Relaxed surfaces of PISe2Zn4 (I-42m)

Miller indices refer to the conventional cell with roughly a = 5.8 Å, c = 11.4 Å. A slab's termination, or an adsorbate's site, needn't be the most stable one. Unless it was free, the lattice is the bulk crystal's, which may come from another functional.

A (101) slab (6 I, 6 P, 12 Se and 24 Zn atoms), relaxed in r2SCAN with the first 22 atoms held:
48
Lattice="7.0516 0 0 -2.3177 10.5413 0 0 0 29.767" pbc="T T F"
Zn 0.225 4.897 11.484
Zn 2.592 10.168 11.484
I 4.685 4.23 12.302
I 0 9.5 12.302
Zn 1.095 1.34 13.121
Zn 3.462 6.61 13.121
Se 5.844 0.543 13.593
Se 1.159 5.813 13.593
Zn 4.539 2.464 14.469
Zn -0.146 7.735 14.469
P 2.318 2.126 14.883
P 4.685 7.397 14.883
Zn 1.095 4.011 15.298
Zn 3.462 9.282 15.298
Se 5.844 3.709 16.174
Se 1.159 8.98 16.174
Zn 2.542 0.689 16.646
Zn 4.909 5.96 16.646
I 7.002 0.022 17.465
I 2.318 5.293 17.465
Zn 5.779 2.403 18.283
Zn 1.095 7.673 18.283
I 2.322 8.372 6.973
Se 3.318 4.612 8.269
Se -1.2 9.956 8.334
Zn 1.162 10.219 8.434
Zn 5.415 5.371 8.719
Zn 2.228 6.689 9.055
Zn -0.053 1.119 9.498
P 4.727 1.088 9.696
P 0.028 6.379 9.745
Zn 3.412 2.938 10.07
Zn -1.314 8.254 10.071
Se 1.148 2.645 11.008
Se 3.457 7.882 10.971
Se 3.473 1.588 18.78
Se -1.181 6.81 18.776
Zn 2.219 3.554 19.71
Zn 4.594 8.69 19.683
P -0.076 3.304 20.016
P 2.342 8.442 20.084
Zn 0.901 10.188 20.264
Zn 5.696 5.138 20.705
Zn 0.293 1.382 21
Zn 2.093 6.587 21.384
Se 3.454 4.641 21.47
Se -1.17 9.861 21.462
I -0.093 6.289 22.795

A (101) slab (6 I, 6 P, 12 Se and 24 Zn atoms), relaxed in r2SCAN:
48
Lattice="5.7777 0 0 0 12.8655 0 0 0 29.767" pbc="T T F"
I 0.045 5.089 6.969
Se 0.069 1.207 8.296
Se 2.993 7.614 8.278
Zn 4.619 3.259 8.415
Zn 1.474 9.234 8.75
Zn 1.627 5.692 9.077
Zn 4.702 12.39 9.49
P 2.85 3.837 9.706
P 5.603 10.291 9.761
Zn 1.678 1.893 9.997
Zn 4.478 8.27 10.112
Se 5.764 6.355 10.962
Se 2.832 12.804 11.014
Zn 4.01 4.66 11.496
Zn 1.129 11.032 11.537
I 5.74 2.535 12.272
I 2.827 8.963 12.304
Zn 4.059 0.5 13.124
Zn 1.133 6.85 13.091
Se 2.822 5.109 13.609
Se 5.708 11.557 13.618
Zn 1.59 3.122 14.447
Zn 4.515 9.559 14.472
P 2.831 1.255 14.898
P 5.72 7.664 14.869
Zn 4.479 5.797 15.32
Zn 1.626 12.226 15.295
Se 2.819 10.228 16.149
Se 5.711 3.81 16.158
Zn 1.17 8.42 16.643
Zn 4.022 2.069 16.676
I 2.851 6.384 17.495
I 5.716 12.822 17.463
Zn 4.018 10.753 18.23
Zn 1.121 4.26 18.271
Se 2.875 2.564 18.805
Se 5.721 8.981 18.753
Zn 1.589 0.649 19.655
Zn 4.566 7.026 19.77
P 2.714 11.494 20.006
P 5.739 5.082 20.061
Zn 1.814 9.395 20.277
Zn 4.516 3.227 20.69
Zn 4.362 12.55 21.017
Zn 1.73 5.661 21.352
Se 0.104 1.305 21.489
Se 2.957 7.713 21.471
I 2.934 3.83 22.798

A (101) slab (3 I, 3 P, 6 Se and 12 Zn atoms), relaxed in r2SCAN with the first 10 atoms held:
24
Lattice="5.7777 0 0 -2.8889 6.4327 0 0 0 28.9484" pbc="T T F"
Zn -1.67 4.632 11.484
I 0 2.541 12.302
Zn 4.107 0.45 13.121
Se 2.889 5.108 13.593
Zn 1.67 3.131 14.469
P 2.889 1.243 14.883
Zn -1.218 5.788 15.298
Se 0 3.811 16.174
Zn 4.107 2.037 16.646
I 2.889 6.379 17.465
I 0.098 5.078 7.071
Se 0.113 1.174 8.361
Zn -1.09 3.217 8.475
Zn 1.727 5.688 9.113
P 2.896 3.796 9.756
Zn 1.787 1.798 9.942
Se 0.053 6.333 11.058
Zn 1.149 4.334 18.208
Se 2.875 2.547 18.83
Zn 1.624 0.575 19.59
P -0.102 5.048 20.057
Zn -1.061 2.99 20.323
Zn 1.555 6.09 21.044
Se 0.17 1.303 21.518

A (110) slab (3 I, 3 P, 6 Se and 12 Zn atoms), relaxed in r2SCAN with the first 8 atoms held:
24
Lattice="7.0516 0 0 -2.3177 6.6599 0 0 0 24.8133" pbc="T T F"
I 0 0 11.225
Zn 0.146 2.795 11.225
P 2.367 3.33 11.225
Zn 2.142 5.604 11.225
Zn 3.59 2.461 12.949
Se 3.526 0 13.268
Se -1.159 3.33 13.268
Zn -1.095 5.79 13.588
P -2.206 6.581 6.743
I 2.369 3.329 7.017
Zn 0.048 1.939 7.704
Zn 2.918 5.978 7.704
Zn -1.029 5.744 8.508
Se 3.504 0.013 9.199
Se 5.873 3.346 9.199
Zn 3.518 2.512 9.411
P 7.023 0.021 15.303
Zn -0.222 2.304 15.345
Zn 2.485 6.112 15.345
I 2.4 3.307 15.352
Zn -0.958 5.694 16.793
Zn 4.114 2.088 17.081
Se -0.989 3.336 17.44
Se 1.258 6.497 17.44

A (102) slab (5 I, 5 P, 10 Se and 20 Zn atoms), relaxed in r2SCAN:
40
Lattice="5.7777 0 0 0 16.2993 0 0 0 22.8386" pbc="T T F"
P 0.146 12.314 7.03
I 5.669 4.078 7.194
Se 0.103 8.074 7.246
Se 5.744 16.199 7.213
Zn 5.074 10.322 7.553
Zn 4.656 14.045 7.763
Zn 4.435 1.644 8.018
Zn 4.471 6.351 7.952
Zn 1.546 0.036 9.058
Zn 1.041 12.48 9.123
I 2.851 10.167 9.273
Se 2.794 14.229 9.346
P 2.72 1.989 9.412
Se 2.743 6.062 9.52
Zn 1.138 7.988 9.477
Zn 1.5 3.911 9.554
Zn 3.952 2.179 11.349
Zn 4.477 6.165 11.347
P 5.703 8.107 11.419
Se 5.678 12.207 11.388
I 5.68 16.257 11.419
Se 5.678 4.007 11.45
Zn 4.477 10.049 11.492
Zn 3.952 14.035 11.49
Se 2.743 10.152 13.319
Zn 1.5 12.303 13.285
Zn 1.138 8.226 13.361
P 2.72 14.225 13.427
Se 2.794 1.985 13.492
I 2.851 6.047 13.566
Zn 1.041 3.734 13.716
Zn 1.546 16.178 13.781
Zn 4.435 14.57 14.82
Zn 4.471 9.863 14.886
Zn 4.656 2.169 15.075
Zn 5.074 5.892 15.286
Se 5.744 0.015 15.626
Se 0.103 8.14 15.593
I 5.669 12.136 15.645
P 0.146 3.9 15.809

A (112) slab (4 I, 4 P, 8 Se and 16 Zn atoms), relaxed in r2SCAN with the first 12 atoms held:
32
Lattice="7.0516 0 0 0 8.1709 0 0 0 27.4131" pbc="T T F"
P 2.318 0 11.339
Se 5.844 2.043 11.339
I 2.318 4.085 11.339
Se 5.844 6.128 11.339
Zn 2.542 0 13.613
Zn 5.779 2.362 13.8
Zn 5.779 5.809 13.8
Zn 2.172 4.085 14.134
I 7.002 0 14.669
Se 3.477 2.043 14.669
P 7.002 4.085 14.669
Se 3.477 6.128 14.669
I 4.743 0 7.887
Zn 3.365 2.335 7.921
Zn 0.046 4.085 7.902
Zn 3.365 5.836 7.921
Se 1.063 1.941 7.98
P 4.78 4.085 7.972
Se 1.063 6.23 7.98
Zn 4.938 4.085 10.297
Zn 1.071 1.692 10.424
Zn 1.071 6.479 10.424
Zn 4.533 0 10.75
Zn 7.048 4.085 16.988
Zn 3.456 1.795 17.064
Zn 3.456 6.376 17.064
Zn 6.818 0 17.628
P 4.535 0 18.054
Se 1.145 1.987 18.126
Se 1.145 6.184 18.126
I 4.623 4.085 18.191
Zn 2.446 0 18.949
